Relaxed structures from a DFT study of a stack of monoclinic HfO2(010) between W(110) electrodes with 5.6 more O per nm²

They can include metastable forms and reference structures, such as a clean host or a free molecule. Learned potentials proposed many of the starting structures, and made any amorphous part.

A periodic cell (Hf56O124W75), relaxed in r2SCAN:
255
Lattice="10.59 0 0 -1.6816 10.0883 0 -0.566 0.2273 30.3975" pbc="T T T"
W 2.514 0.905 0.044
W 5.682 6.887 0.001
W 10.463 0.088 0.128
W 2.667 3.525 0.066
W 0.263 5.515 0.088
W 3.062 8.84 0.07
W 6.4 0.476 2.14
W 4.451 7.881 2.147
W 9.105 1.149 2.219
W 3.962 2.492 2.229
W 6.658 3.162 2.165
W 9.358 3.829 2.211
W 1.456 4.501 2.248
W 4.19 5.184 2.194
W 6.891 5.853 2.17
W -1.005 6.536 2.206
W 1.696 7.184 2.249
W 7.157 8.544 2.185
W 1.994 9.878 2.201
W 1.218 1.828 2.264
W -0.722 9.219 2.25
W 5.168 1.482 4.393
W 7.87 2.148 4.436
W 2.706 3.496 4.438
W 5.429 4.166 4.415
W 8.138 4.845 4.449
W 2.968 6.186 4.415
W 5.674 6.853 4.421
W 8.385 7.529 4.449
W 3.226 8.885 4.415
W 5.928 9.543 4.428
W 10.317 0.132 4.465
W 2.431 0.805 4.451
W -0.025 2.83 4.458
W 0.241 5.508 4.492
W 0.499 8.2 4.456
W 3.918 2.472 6.618
W 4.188 5.149 6.637
W 2.037 9.883 6.625
W 6.388 0.449 6.677
W 9.106 1.144 6.708
W 1.212 1.812 6.658
W 6.648 3.166 6.651
W 9.352 3.832 6.741
W 1.458 4.491 6.673
W 6.916 5.84 6.659
W 1.758 7.198 6.678
W 4.442 7.848 6.668
W 7.158 8.54 6.69
W -0.741 9.191 6.714
W -0.996 6.505 6.763
W 2.423 0.765 8.824
W 5.147 1.537 8.818
W 5.331 4.174 8.773
W 5.607 6.892 8.781
W 0.631 8.248 8.758
W 5.863 9.593 8.831
W 10.339 0.153 8.887
W 7.764 2.131 8.905
W 2.673 3.372 8.897
W 2.929 6.059 8.851
W -0.001 2.847 8.961
W 8.053 4.801 8.99
W 0.383 5.498 8.951
W 8.227 7.494 9.015
W 3.188 8.827 8.98
O -0.458 7.155 10.12
O 4.913 8.312 10.2
O -0.753 4.485 10.306
O 4.714 5.7 10.408
O 8.193 8.949 10.511
O 7.826 0.74 10.6
O 7.807 3.377 10.628
O -0.256 1.517 10.652
O 1.833 5.865 10.674
O 7.686 6.216 10.71
O 2.418 0.648 10.846
O 5.099 0.89 10.761
O 2.074 8.492 10.761
O 3.073 3.329 10.914
Hf 6.552 2.062 11.608
Hf 1.45 2.21 11.635
Hf 5.964 7.138 11.677
Hf 0.729 7.243 11.806
Hf 9.344 0.101 12.021
Hf 8.433 4.813 12.061
Hf 3.186 4.969 12.055
Hf 2.243 10.094 12.148
O 6.04 8.91 12.65
O 6.675 3.874 12.724
O 1.448 3.947 12.755
O 0.647 8.906 12.896
O -0.692 6.237 12.976
O 4.629 6.318 13.009
O 0.133 1.289 13.149
O 5.39 1.277 13.22
O 8.017 1.339 13.159
O 7.24 6.279 13.219
O 1.98 6.351 13.243
O 2.734 1.353 13.274
O 9.379 3.821 13.54
O 3.32 8.878 13.471
O 8.543 8.933 13.496
O 4.058 3.898 13.581
Hf 0.506 4.916 14.247
Hf 5.803 4.919 14.245
Hf 4.996 9.954 14.178
Hf -0.362 10.008 14.274
Hf 8.507 7.227 14.645
Hf 9.344 2.135 14.69
Hf 4.06 2.166 14.715
Hf 3.237 7.23 14.692
O 0.497 3.189 15.34
O -0.36 8.242 15.338
O 5 8.235 15.29
O 5.804 3.207 15.351
O 7.932 0.748 15.68
O 2.632 0.762 15.744
O -0.877 5.806 15.738
O 1.778 5.806 15.718
O 7.076 5.802 15.717
O 5.297 0.741 15.796
O -0.021 0.754 15.803
O 4.43 5.819 15.759
O 7.609 8.243 16.145
O 2.313 8.258 16.142
O 3.148 3.209 16.191
O 8.447 3.193 16.162
Hf 6.711 2.132 16.831
Hf 0.561 7.191 16.825
Hf 5.873 7.185 16.829
Hf 1.411 2.152 16.855
Hf 3.148 4.95 17.268
Hf 8.441 4.938 17.254
Hf 2.318 9.991 17.27
Hf 7.606 9.97 17.274
O 1.408 3.896 17.921
O 6.707 3.883 17.917
O 0.572 8.931 17.918
O 5.859 8.932 17.906
O 0.127 1.272 18.309
O 5.424 1.283 18.305
O -0.723 6.319 18.276
O 4.58 6.324 18.285
O 2.774 1.285 18.378
O 8.07 1.273 18.371
O 1.93 6.34 18.363
O 7.226 6.328 18.371
O 9.342 3.882 18.748
O 4.054 3.893 18.757
O 3.221 8.934 18.755
O 8.501 8.927 18.762
Hf 0.492 4.927 19.417
Hf 5.798 4.926 19.42
Hf -0.333 9.972 19.424
Hf 4.962 9.979 19.425
Hf 4.053 2.15 19.858
Hf 9.347 2.151 19.868
Hf 3.212 7.199 19.85
Hf 8.504 7.193 19.864
O 0.493 3.187 20.501
O 5.789 3.196 20.521
O -0.341 8.235 20.505
O 4.965 8.244 20.508
O 2.63 0.74 20.877
O 7.925 0.749 20.9
O 1.782 5.806 20.856
O 7.076 5.813 20.883
O -0.022 0.757 20.998
O 5.28 0.759 20.978
O -0.861 5.798 20.955
O 4.436 5.812 20.955
O 3.12 3.191 21.31
O 8.423 3.197 21.33
O 2.305 8.247 21.336
O 7.616 8.246 21.369
Hf 1.404 2.122 22.018
Hf 6.704 2.136 22.027
Hf 0.575 7.177 22.001
Hf 5.873 7.205 22.016
Hf 3.151 4.933 22.409
Hf 8.445 4.938 22.447
Hf 2.328 9.977 22.453
Hf 7.603 9.977 22.486
O 1.416 3.872 23.062
O 6.716 3.873 23.109
O 0.574 8.91 23.128
O 5.863 8.93 23.139
O 2.775 1.279 23.486
O 5.426 1.27 23.518
O -0.719 6.34 23.469
O 1.951 6.331 23.481
O 4.595 6.342 23.475
O 0.122 1.239 23.55
O 8.059 1.271 23.57
O 7.24 6.332 23.555
O 4.08 3.895 23.855
O 9.344 3.86 23.877
O 3.234 8.92 23.935
O 8.481 8.913 24.003
Hf 0.505 4.926 24.535
Hf 5.816 4.957 24.566
Hf -0.348 9.907 24.592
Hf 4.94 9.949 24.651
Hf 3.98 2.187 25.002
Hf 3.257 7.162 25.028
Hf 9.278 2.158 25.077
Hf 8.519 7.174 25.117
O 0.394 3.216 25.638
O 5.63 3.314 25.751
O 4.944 8.238 25.796
O -0.384 8.264 25.837
O 1.855 5.769 25.93
O 2.539 0.78 25.953
O 7.142 5.77 26.05
O 7.821 0.773 26.107
O -0.8 5.776 26.068
O 4.493 5.803 26.131
O 5.178 0.894 26.282
O 2.948 3.223 26.352
O 8.203 3.26 26.372
O 2.267 8.312 26.393
O -0.195 0.862 26.495
O 7.499 8.262 26.578
Hf 0.767 7.011 27.14
Hf 6.568 2.341 27.245
Hf 5.951 6.991 27.211
Hf 1.225 2.338 27.283
Hf 2.033 10.007 27.437
Hf 3.489 4.713 27.691
Hf 8.839 4.778 27.706
Hf 7.358 9.959 27.666
O -0.523 3.168 28.289
O 2.307 1.044 28.448
O 2.429 6.35 28.401
O 1.912 3.79 28.498
O -0.242 5.939 28.488
O 7.489 1.055 28.64
O 4.796 3.046 28.553
O 7.653 6.342 28.647
O 1.012 8.569 28.611
O 7.294 3.71 28.711
O 5.059 5.776 28.69
O 5.757 8.452 28.696
O -1.816 9.022 29.017
O 3.377 10.249 29.027
W -0.529 2.989 30.273
W -0.102 8.476 30.334
W 5.44 9.808 30.282
W 4.607 1.771 30.354
W 7.447 2.352 30.379
W 4.832 4.391 30.354
W 7.588 5.043 30.376
W 2.389 6.422 30.389
W 7.866 7.67 30.362
